Relaxed point defects in Cr3Te4C6 (P-3m1)

Each is one defect in a periodic cell, named by the atoms that it adds and removes. Nearby atoms may have rearranged, and its site needn't be the most stable one. Unless it was free, the lattice is the bulk crystal's, which may come from another functional.

One C vacancy (C41Cr21Te28, net moment 70.2 μB), relaxed in r2SCAN:
90
Lattice="0 0 -16.6657 8.4085 7.2819 -16.6657 10.5106 -3.641 16.6657" pbc="T T T"
Cr 8.367 7.207 -30.148
C 9.902 4.949 -24.937
C 7.142 4.989 -24.902
C 7.912 6.238 -24.933
C 9.374 6.237 -24.89
Te 4.164 2.362 -21.155
Te 10.472 6.003 -21.158
Cr 6.267 3.575 -19.84
Cr 10.471 3.574 -19.841
Cr 8.37 7.218 -19.846
Te 2.061 1.146 -18.219
Te 8.369 4.788 -18.219
Te 12.571 4.787 -18.218
Cr 6.265 3.571 -16.661
Cr 10.469 3.572 -16.662
Cr 14.675 3.571 -16.663
Cr 8.368 7.212 -16.663
Te 4.162 2.355 -15.102
Te 8.366 2.358 -15.106
Te 12.57 2.356 -15.107
Te 10.469 5.998 -15.105
Cr 4.165 -0.074 -13.48
Cr 6.266 3.569 -13.477
Cr 10.467 3.573 -13.481
Cr 14.669 3.567 -13.485
Te 2.06 1.134 -12.167
Te 6.265 1.141 -12.16
Te 10.467 1.144 -12.172
Te 8.366 4.785 -12.158
Te 12.571 4.782 -12.162
C 9.842 0.109 -8.462
C 11.244 0.101 -8.472
C 7.739 -1.115 -8.38
C 9.14 1.317 -8.362
C 11.966 1.29 -8.377
C 17.611 3.745 -8.402
C 3.516 -1.167 -8.277
C 4.931 -1.144 -8.294
C 5.613 0.074 -8.268
C 7.027 0.093 -8.311
C 14.067 0.059 -8.321
C 3.401 1.207 -8.262
C 7.734 1.308 -8.305
C 13.375 1.28 -8.346
C 16.223 1.311 -8.255
C 9.86 2.52 -8.323
C 11.265 2.492 -8.332
C 14.094 2.49 -8.311
C 15.502 2.507 -8.289
C 4.971 3.727 -8.252
C 9.165 3.739 -8.275
C 11.988 3.687 -8.306
C 13.39 3.699 -8.314
C 16.203 3.726 -8.343
C 11.295 4.873 -8.287
C 14.066 4.927 -8.322
C 2.67 -0.062 -8.225
C 4.859 1.254 -8.241
C 5.609 2.485 -8.239
C 7.027 2.514 -8.249
C 7.765 3.738 -8.24
Te 6.267 -1.282 -4.494
Te 10.472 -1.283 -4.511
Te 8.369 2.36 -4.49
Te 12.572 2.361 -4.495
Te 16.777 2.362 -4.489
Cr 4.166 -0.066 -3.176
Cr 8.372 -0.071 -3.181
Cr 12.569 -0.068 -3.181
Cr 14.673 3.573 -3.176
Te 8.369 -2.496 -1.554
Te 6.267 1.145 -1.552
Te 10.47 1.143 -1.553
Te 14.673 1.144 -1.552
Cr 4.163 -0.068 0.003
Cr 8.368 -0.07 0.002
Cr 12.572 -0.071 0.004
Te 6.265 -1.285 1.557
Te 10.47 -1.285 1.56
Te 16.775 2.355 1.56
Cr 8.364 -0.07 3.181
Cr 12.571 -0.074 3.186
Te 8.362 -2.5 4.49
Te 14.672 1.143 4.504
C 11.199 -2.232 7.854
C 9.855 -2.309 8.078
C 11.944 -1.113 8.092
C 9.138 -1.097 8.185
C 7.064 -2.344 8.304
C 13.337 -1.153 8.278
